Relaxed surfaces of Ra2BaTiO5 (P4/mmm)

Miller indices refer to the conventional cell with roughly a = 4.0 Å, c = 19.3 Å. A slab's termination, or an adsorbate's site, needn't be the most stable one. Unless it was free, the lattice is the bulk crystal's, which may come from another functional.

A (001) slab (4 Ba, 20 O, 8 Ra and 4 Ti atoms), relaxed in r2SCAN with the first 14 atoms held:
36
Lattice="4.041 0 0 0 8.082 0 0 0 32.3093" pbc="T T F"
Ra 0 0 14.706
O 2.021 2.021 14.706
Ra 0 4.041 14.706
O 2.021 6.062 14.706
O 0 0 17.495
Ba 2.021 2.021 17.539
O 0 4.041 17.495
Ba 2.021 6.062 17.539
Ti 0 0 19.448
O 2.021 0 19.445
O 0 2.021 19.445
Ti 0 4.041 19.448
O 2.021 4.041 19.445
O 0 6.062 19.445
Ra 2.031 2.031 7.951
O 3.998 3.998 8.017
Ra 2.031 6.072 7.951
O 3.998 8.039 8.017
Ti 0.051 0.051 9.952
O 4.009 1.959 9.952
O 1.959 4.009 9.952
Ti 0.051 4.092 9.952
O 4.009 6 9.952
O 1.959 8.05 9.952
Ba 2.027 2.027 11.887
O 3.997 3.997 11.926
Ba 2.027 6.068 11.887
O 3.997 8.038 11.926
Ra 2.021 2.02 21.446
Ra 2.02 6.061 21.446
O 0 -0.001 21.455
O 0 4.04 21.455
O 2.021 1.991 24.217
O 2.02 6.032 24.217
Ra 4.039 4.039 24.308
Ra 0.002 8.08 24.308

A (110) slab (8 Ba, 40 O, 16 Ra and 8 Ti atoms), relaxed in r2SCAN with the first 32 atoms held:
72
Lattice="5.7148 0 0 0 19.2864 0 0 0 27.3497" pbc="T T F"
Ra 0 0 12.246
O 2.857 0 12.246
O 0 2.914 12.246
Ra 2.857 2.897 12.246
Ti 0 4.901 12.246
Ba 2.857 6.81 12.246
O 0 6.854 12.246
Ra 0 9.643 12.246
O 2.857 9.643 12.246
O 0 12.432 12.246
Ba 2.857 12.477 12.246
Ti 0 14.385 12.246
O 0 16.372 12.246
Ra 2.857 16.389 12.246
O 1.429 4.904 13.675
O 4.286 4.904 13.675
O 1.429 14.382 13.675
O 4.286 14.382 13.675
O 0 0 15.104
Ra 2.857 0 15.104
Ra 0 2.897 15.104
O 2.857 2.914 15.104
Ti 2.857 4.901 15.104
Ba 0 6.81 15.104
O 2.857 6.854 15.104
O 0 9.643 15.104
Ra 2.857 9.643 15.104
O 2.857 12.432 15.104
Ba 0 12.477 15.104
Ti 2.857 14.385 15.104
Ra 0 16.389 15.104
O 2.857 16.372 15.104
O 4.477 4.955 8.238
O 4.477 14.331 8.238
Ra 0.051 2.865 9.324
O 2.759 3.006 9.318
O 2.759 16.28 9.318
Ra 0.051 16.421 9.324
Ra 2.897 0 9.426
Ti 3.143 4.915 9.407
O 2.701 6.803 9.381
Ba 0.058 6.89 9.423
Ra 2.887 9.643 9.388
Ba 0.058 12.396 9.423
O 2.701 12.484 9.381
Ti 3.143 14.372 9.407
O 5.511 0 9.623
O 5.585 9.643 9.595
O 1.263 4.889 10.784
O 1.263 14.397 10.784
O 4.209 4.91 10.909
O 4.209 14.376 10.909
O 1.352 4.91 16.441
O 1.352 14.376 16.441
O 4.12 4.889 16.566
O 4.12 14.397 16.566
O 2.653 0 17.727
O 2.727 9.643 17.755
Ra 0.04 0 17.923
Ti 0.286 4.915 17.942
Ba 2.915 6.89 17.927
Ba 2.915 12.396 17.927
Ti 0.286 14.372 17.942
Ra 2.909 2.865 18.026
O 5.617 3.006 18.032
O 5.558 6.803 17.969
Ra 0.03 9.643 17.961
O 5.558 12.484 17.969
O 5.617 16.28 18.032
Ra 2.909 16.421 18.026
O 1.619 4.955 19.111
O 1.619 14.331 19.111

A (212) slab (12 Ba, 60 O, 24 Ra and 12 Ti atoms), relaxed in r2SCAN with the first 42 atoms held:
108
Lattice="9.036 0 0 1.8072 19.6222 0 0 0 26.2384" pbc="T T F"
Ba 6.325 8.191 11.162
Ra 2.711 17.94 11.173
Ra 3.614 1.332 11.528
O 1.807 6.318 11.513
Ra 9.036 11.143 11.528
O 7.229 15.967 11.543
Ra 6.325 4.346 11.882
Ba 2.711 14.094 11.894
O 9.036 8.401 12.042
O 5.422 18.089 12.065
O 6.325 1.498 12.416
O 4.518 6.485 12.401
Ti 9.036 6.482 12.401
O 2.711 11.309 12.416
Ti 5.422 16.136 12.431
O 9.94 16.133 12.431
O 9.036 4.529 12.767
O 5.422 14.217 12.79
Ba 2.711 8.524 12.938
Ra 8.132 18.273 12.95
Ra 9.036 1.664 13.304
O 7.229 6.651 13.289
Ra 5.422 11.476 13.304
O 3.614 16.3 13.319
Ra 2.711 4.678 13.659
Ba 8.132 14.427 13.67
O 5.422 8.734 13.818
O 1.807 18.422 13.841
O 2.711 1.831 14.192
O 0.904 6.818 14.177
Ti 5.422 6.815 14.178
O 8.132 11.642 14.192
Ti 1.807 16.469 14.207
O 6.325 16.466 14.207
O 5.422 4.862 14.544
O 1.807 14.55 14.567
Ba 8.132 8.857 14.714
Ra 4.518 18.605 14.726
Ra 5.422 1.997 15.08
O 3.614 6.984 15.065
Ra 1.807 11.808 15.08
O 9.036 16.633 15.096
Ra 1.992 0.27 7.991
Ra 7.387 10.206 7.995
O 8.85 5.648 8.071
O 5.254 15.205 8.127
Ra 4.495 3.837 8.422
Ba 9.94 13.549 8.524
O 3.703 17.436 8.607
O 7.303 7.815 8.678
O 4.299 0.896 8.928
O 9.712 10.736 8.913
O 2.769 5.81 8.977
Ti 7.375 5.894 8.984
O 8.22 15.416 8.993
Ti 3.773 15.542 9.01
O 6.969 3.921 9.147
O 3.318 13.583 9.219
Ra 6.493 17.457 9.168
Ba 1.003 7.759 9.257
Ra 7.1 1.039 9.78
O 5.391 6.044 9.76
Ra 3.513 10.886 9.779
O 1.796 15.709 9.794
Ra 0.953 4.06 10.018
O 0.806 1.104 10.071
Ba 6.399 13.825 10.094
O 6.286 10.966 10.163
O 8.973 17.853 10.344
O 3.544 8.198 10.353
Ti 3.66 6.324 10.477
Ti 9.1 15.931 10.52
O 8.141 6.104 10.67
O 4.529 15.764 10.695
O 3.662 3.918 10.895
O 9.105 13.746 10.968
Ra 8.21 4.959 15.401
Ba 4.609 14.698 15.361
O 8.274 2.024 15.654
O 1.732 9.126 15.695
O 4.64 11.838 15.688
O 7.167 18.842 15.771
O 6.295 7.154 16
O 2.69 16.798 16.018
Ti 1.904 7.068 16.106
Ti 7.322 16.701 16.139
O 1.878 5.162 16.314
O 7.297 14.818 16.278
Ba 4.455 9.237 16.387
Ra 9.883 18.962 16.472
Ra 1.764 2.363 16.868
Ra 7.156 12.164 16.909
O 9.023 7.25 16.964
O 5.403 16.861 16.999
Ba 9.927 15.005 17.347
O 4.226 2.152 17.405
Ra 4.49 5.308 17.405
O 9.672 12.013 17.435
Ti 7.284 7.555 17.528
O 2.804 7.544 17.613
O 7.209 9.393 17.617
Ti 3.663 17.185 17.555
O 8.223 17.131 17.65
O 3.605 19.031 17.675
Ba 0.921 9.615 18.12
Ra 6.339 19.302 18.235
O 6.531 6.514 18.699
O 2.858 16.137 18.688

A (212) slab (12 Ba, 60 O, 24 Ra and 12 Ti atoms), relaxed in r2SCAN with the first 40 atoms held:
108
Lattice="9.036 0 0 1.8072 19.6222 0 0 0 26.5776" pbc="T T F"
Ra 1.807 0.666 11.513
O 9.036 5.653 11.497
Ra 7.229 10.477 11.513
O 5.422 15.301 11.528
Ra 4.518 3.68 11.867
Ba 9.94 13.428 11.879
O 7.229 7.735 12.026
O 3.614 17.424 12.049
O 4.518 0.832 12.401
O 2.711 5.819 12.385
Ti 7.229 5.816 12.386
O 9.94 10.643 12.401
Ti 3.614 15.471 12.415
O 8.132 15.468 12.416
O 7.229 3.863 12.752
O 3.614 13.551 12.775
Ba 0.904 7.858 12.923
Ra 6.325 17.607 12.934
Ra 7.229 0.999 13.289
O 5.422 5.985 13.274
Ra 3.614 10.81 13.289
O 1.807 15.634 13.304
Ra 0.904 4.013 13.643
Ba 6.325 13.761 13.655
O 3.614 8.068 13.803
O 9.036 17.756 13.826
O 0.904 1.165 14.177
Ti 3.614 6.149 14.162
O 8.132 6.152 14.162
O 6.325 10.976 14.177
O 4.518 15.8 14.192
Ti 9.036 15.804 14.192
O 3.614 4.196 14.528
O 9.036 13.884 14.551
Ba 6.325 8.191 14.699
Ra 2.711 17.94 14.711
O 1.807 6.318 15.05
Ra 3.614 1.332 15.065
Ra 9.036 11.143 15.065
O 7.229 15.967 15.08
O 6.14 6.136 7.884
Ra 2.016 19.207 7.962
O 3.453 14.556 8.12
Ra 2.638 3.139 8.366
Ba 8.158 12.705 8.519
O 1.902 16.791 8.6
O 2.502 0.383 8.891
O 5.368 3.259 8.915
O 0.844 5.131 8.961
Ti 5.357 5.112 9.045
O 6.406 14.694 8.971
Ti 1.966 14.858 8.995
Ra 4.699 16.731 9.15
Ba 8.12 7.375 9.219
O 8.379 10.068 9.177
O 1.536 12.936 9.205
O 3.614 5.439 9.616
Ra 1.865 10.229 9.699
Ra 5.294 0.248 9.759
O 9.02 15.03 9.763
O 8.045 0.493 10.028
Ra 8.185 3.368 10.104
Ba 4.584 13.108 10.103
O 1.716 7.487 10.307
O 7.158 17.205 10.306
Ti 1.709 5.671 10.484
Ti 7.293 15.171 10.484
O 6.345 5.486 10.567
O 2.721 15.1 10.684
O 1.877 3.288 10.822
O 4.378 10.338 10.956
O 7.289 13.145 10.976
Ra 9.88 17.267 11.105
Ba 4.457 7.629 11.244
Ba 2.839 14.014 15.334
Ra 6.297 4.327 15.588
O 9.024 8.579 15.633
O 6.491 1.197 15.656
O 5.363 18.09 15.716
O 4.506 6.57 15.872
O 9.892 16.149 16.05
Ti 9.007 6.343 16.068
Ti 5.508 16.085 16.065
O 5.477 14.143 16.23
O 9.113 4.432 16.258
Ba 2.616 8.474 16.45
O 2.716 11.494 16.511
Ra 8.11 18.283 16.524
Ra 8.974 1.835 16.811
O 7.277 6.64 16.768
Ra 5.506 11.378 16.828
O 3.577 16.198 16.911
Ba 7.978 14.371 17.193
O 2.292 1.163 17.332
O 5.786 8.811 17.376
Ra 2.653 4.842 17.561
O 0.851 6.842 17.596
Ti 5.246 6.831 17.589
Ti 1.888 16.217 17.583
O 6.365 16.459 17.641
O 8.354 11.687 17.677
O 5.34 5.076 17.995
Ba 8.167 8.694 18.073
O 1.676 17.891 18.172
Ra 4.443 18.506 18.285
O 3.714 7.221 18.402
O 1.384 14.661 18.406
Ra 1.586 12.089 18.683

A (210) slab (12 Ba, 60 O, 24 Ra and 12 Ti atoms), relaxed in r2SCAN with the first 36 atoms held:
108
Lattice="9.036 0 0 0 19.2864 0 0 0 25.8596" pbc="T T F"
Ra 5.422 0 11.574
O 5.422 2.914 11.574
O 0.904 4.904 11.574
Ti 5.422 4.901 11.574
O 5.422 6.854 11.574
Ra 5.422 9.643 11.574
O 5.422 12.432 11.574
O 0.904 14.382 11.574
Ti 5.422 14.385 11.574
O 5.422 16.372 11.574
O 8.132 0 12.478
Ra 8.132 2.897 12.478
O 3.614 4.904 12.478
Ba 8.132 6.81 12.478
O 8.132 9.643 12.478
Ba 8.132 12.477 12.478
O 3.614 14.382 12.478
Ra 8.132 16.389 12.478
Ra 1.807 0 13.382
O 1.807 2.914 13.382
Ti 1.807 4.901 13.382
O 6.325 4.904 13.382
O 1.807 6.854 13.382
Ra 1.807 9.643 13.382
O 1.807 12.432 13.382
Ti 1.807 14.385 13.382
O 6.325 14.382 13.382
O 1.807 16.372 13.382
O 4.518 0 14.285
Ra 4.518 2.897 14.285
O 0 4.904 14.285
Ba 4.518 6.81 14.285
O 4.518 9.643 14.285
Ba 4.518 12.477 14.285
O 0 14.382 14.285
Ra 4.518 16.389 14.285
O 3.977 3.344 7.529
O 3.977 15.943 7.529
O 4.002 6.645 7.638
O 4.002 12.641 7.638
Ra 3.915 0 7.817
Ra 3.884 9.643 7.836
Ti 3.495 4.969 8.149
O 7.975 4.952 8.138
Ti 3.495 14.318 8.149
O 7.975 14.335 8.138
Ra 6.396 2.95 8.792
Ra 6.396 16.337 8.792
O 1.811 4.95 8.893
Ba 6.385 6.833 8.894
Ba 6.385 12.453 8.894
O 1.811 14.337 8.893
O 6.162 0 8.996
O 6.184 9.643 8.991
Ti 8.985 4.925 9.586
Ti 8.985 14.362 9.586
O 4.484 4.915 9.74
O 4.484 14.371 9.74
Ra 8.941 0 9.756
O 8.973 2.885 9.832
Ra 8.967 9.643 9.752
O 8.973 16.401 9.832
O 8.964 6.899 9.914
O 8.964 12.387 9.914
O 2.72 0 10.037
O 2.729 9.643 10.173
Ra 2.598 2.902 10.626
Ra 2.598 16.384 10.626
O 7.131 4.896 10.696
Ba 2.594 6.833 10.694
Ba 2.594 12.453 10.694
O 7.131 14.391 10.696
Ra 7.318 9.643 15.112
Ra 7.33 0 15.162
O 2.725 4.906 15.197
O 2.725 14.38 15.197
O 7.246 2.842 15.328
Ti 7.231 4.898 15.301
O 7.228 6.905 15.276
O 7.228 12.381 15.276
Ti 7.231 14.388 15.301
O 7.246 16.444 15.328
O 1.079 0 15.781
O 1.046 9.643 15.822
Ba 0.878 6.773 16.139
Ba 0.878 12.513 16.139
Ra 0.897 2.954 16.206
O 5.498 4.884 16.177
O 5.498 14.402 16.177
Ra 0.897 16.332 16.206
Ra 3.574 0 16.934
Ti 3.488 4.915 16.902
Ti 3.488 14.371 16.902
O 8.048 4.928 16.972
O 3.872 6.834 17.043
Ra 3.551 9.643 16.951
O 3.872 12.453 17.043
O 8.048 14.358 16.972
O 3.819 2.969 17.107
O 3.819 16.318 17.107
O 6.1 0 17.487
O 6.128 9.643 17.498
Ba 6.313 7.025 17.691
Ba 6.313 12.262 17.691
Ra 6.305 2.751 17.79
O 1.99 4.958 17.804
O 1.99 14.329 17.804
Ra 6.305 16.535 17.79

A (211) slab (12 Ba, 60 O, 24 Ra and 12 Ti atoms), relaxed in r2SCAN with the first 40 atoms held:
108
Lattice="9.036 0 0 -3.6144 19.3709 0 0 0 26.4515" pbc="T T F"
O 3.614 3.576 11.287
Ba 6.325 13.181 11.294
Ra 3.614 0.674 11.559
O 6.325 10.36 11.559
Ba 6.325 7.539 11.823
O 0 17.144 11.831
O 1.807 5.642 12.001
Ti 0 15.165 12.016
O 4.518 15.162 12.016
Ra 6.325 3.643 12.188
O 0 13.221 12.198
O 6.325 0.759 12.458
Ra 0 10.444 12.458
O 0 7.667 12.718
Ra 2.711 17.245 12.729
Ti 0 5.723 12.901
O 4.518 5.726 12.9
O -1.807 15.247 12.916
O 0 3.745 13.086
Ba 2.711 13.349 13.094
Ra 0 0.843 13.358
O 2.711 10.528 13.358
Ba 2.711 7.708 13.622
O 5.422 17.312 13.63
O 7.229 5.81 13.8
O 0.904 15.331 13.815
Ti 5.422 15.334 13.815
Ra 2.711 3.812 13.987
O 5.422 13.39 13.997
O 2.711 0.927 14.258
Ra 5.422 10.613 14.258
O 5.422 7.836 14.518
Ra -0.904 17.414 14.528
O 0.904 5.895 14.7
Ti 5.422 5.891 14.7
O 3.614 15.415 14.715
O 5.422 3.913 14.885
Ba -0.904 13.518 14.893
Ra 5.422 1.012 15.157
O -0.904 10.697 15.157
O -1.467 16.569 7.924
Ra -1.534 19.21 7.867
O -1.353 13.284 8.127
Ba 4.609 7.244 8.287
O -0.135 5.262 8.515
O 4.818 9.52 8.464
O 2.576 14.806 8.613
Ti -1.904 14.91 8.611
Ra 4.514 3.359 8.729
Ra -1.829 10.167 8.777
O 4.297 0.536 8.966
O 7.1 7.266 9.065
Ra 1.091 16.85 9.128
O 5.452 14.908 9.35
O 6.99 3.426 9.381
O 2.806 5.377 9.351
Ti 7.397 5.406 9.407
Ba 0.956 12.937 9.468
Ra 7.173 0.503 9.78
Ba 0.933 7.384 9.943
O 0.734 10.18 9.941
O 0.907 0.501 9.986
Ti 3.593 14.891 10.065
O 3.562 17.161 10.112
O 5.381 5.468 10.166
O -0.912 15.014 10.187
Ra 0.946 3.556 10.269
Ra 3.567 10.313 10.524
O 3.568 13.085 10.529
O 3.584 7.537 10.877
Ra -2.847 17.086 10.944
Ti 3.607 5.611 11.045
O -0.895 5.537 11.11
O 1.725 15.097 11.15
Ba -0.786 7.875 15.342
O 1.824 17.537 15.513
O 3.727 5.964 15.589
O -2.699 15.475 15.616
O 8.307 0.928 15.73
Ti 1.819 15.635 15.658
Ra 8.211 3.996 15.78
Ra 1.886 10.666 15.882
O 1.794 13.413 15.952
O 1.883 8.017 16.205
O 6.376 6.052 16.52
O 0.084 15.614 16.539
Ra 4.542 17.584 16.484
O 1.881 4.052 16.642
Ti 1.842 6.04 16.721
Ba 4.448 13.72 16.687
O 4.65 10.973 16.844
Ra 1.752 1.345 16.937
Ba 4.4 8.036 17.182
Ti -1.971 15.609 17.338
O 0.006 6.117 17.421
O 2.604 15.681 17.367
O -1.654 17.504 17.41
O 4.219 0.923 17.453
Ra 4.545 4.203 17.734
O -1.446 13.732 17.678
Ra -2.02 10.91 17.755
O 2.897 6.21 18.135
Ti 7.333 6.508 18.07
O 6.979 8.319 18.087
Ra 0.798 17.909 18.113
Ba 0.98 13.94 18.207
O 5.559 15.571 18.215
O 6.529 5.443 19.176

A (211) slab (12 Ba, 60 O, 24 Ra and 12 Ti atoms), relaxed in r2SCAN with the first 38 atoms held:
108
Lattice="9.036 0 0 -3.6144 19.3709 0 0 0 26.7159" pbc="T T F"
Ra 1.807 0.337 11.559
O 4.518 10.023 11.559
Ba 4.518 7.202 11.823
O -1.807 16.807 11.831
O 0 5.304 12.001
Ti -1.807 14.828 12.016
O 2.711 14.825 12.016
Ra 4.518 3.306 12.188
O -1.807 12.884 12.198
O 4.518 0.422 12.458
Ra -1.807 10.107 12.458
O 7.229 7.33 12.718
Ra 0.904 16.908 12.729
O 2.711 5.389 12.9
Ti 7.229 5.386 12.901
O 5.422 14.91 12.916
O 7.229 3.407 13.086
Ba 0.904 13.012 13.094
Ra 7.229 0.506 13.358
O 0.904 10.191 13.358
Ba 0.904 7.37 13.622
O 3.614 16.975 13.63
O 5.422 5.473 13.8
O -0.904 14.994 13.815
Ti 3.614 14.997 13.815
Ra 0.904 3.475 13.987
O 3.614 13.053 13.997
O 0.904 0.59 14.258
Ra 3.614 10.276 14.258
O 3.614 7.499 14.518
Ra -2.711 17.077 14.528
O -0.904 5.557 14.7
Ti 3.614 5.554 14.7
O 1.807 15.078 14.715
O 3.614 3.576 14.885
Ba 6.325 13.181 14.893
Ra 3.614 0.674 15.157
O 6.325 10.36 15.157
O 5.776 16.06 7.846
Ra -3.344 18.752 7.843
O 5.804 12.751 8.238
O 7.047 5.135 8.462
Ba 2.604 6.835 8.538
O 0.794 14.448 8.594
Ti 5.311 14.46 8.632
Ra 2.721 2.941 8.673
O 2.484 0.216 8.911
Ra 5.563 9.9 8.949
O 5.072 7.054 9.022
Ra -0.731 16.475 9.125
O 5.2 3.217 9.268
O 0.997 5.054 9.335
Ti 5.539 5.135 9.359
O 3.65 14.541 9.375
Ba -0.83 12.661 9.52
Ra 5.372 0.055 9.811
O 8.087 0.221 9.836
O -1.143 9.804 9.796
Ba -0.888 7.018 10.02
O 1.772 16.779 10.048
O 3.521 5.146 10.133
Ti 1.786 14.557 10.074
Ra 8.092 3.209 10.189
O -2.705 14.647 10.16
O 1.767 12.681 10.5
O 1.785 7.282 10.79
Ra 1.738 10.023 10.925
O 6.301 5.246 11.045
Ra 4.398 16.72 11.002
Ti 1.773 5.147 11.129
O -0.059 14.744 11.095
O 1.797 3.177 11.152
Ba 4.446 12.852 11.452
Ba 6.464 7.596 15.429
O 1.922 5.619 15.508
O 0.004 17.263 15.48
O 6.503 0.708 15.644
O 4.506 15.181 15.551
Ra 6.421 3.634 15.836
O 0.014 13.215 15.813
Ti -0.021 15.152 15.756
O 0.087 7.61 16.159
Ra 0.04 10.408 16.283
Ra 2.644 17.241 16.435
O 4.564 5.694 16.483
O -1.773 15.29 16.508
O 0.088 3.7 16.575
Ti 0.051 5.715 16.717
O 2.83 10.636 16.696
Ba 2.648 13.356 16.785
Ra -0.044 0.915 16.989
Ba 2.624 7.77 17.19
Ti 5.212 15.351 17.29
O 5.593 17.283 17.297
O 2.435 0.678 17.439
O 7.249 5.766 17.413
O 0.783 15.358 17.384
O 5.565 13.508 17.624
Ra 2.73 3.806 17.741
Ra 5.403 10.6 17.965
Ra -0.974 17.543 18.041
O 1.136 5.863 18.098
Ti 5.523 6.11 18.064
O 5.147 7.892 18.101
O 3.699 15.44 18.154
O -1.203 11.27 18.285
Ba -1.041 13.539 18.487
O 4.747 4.982 19.128
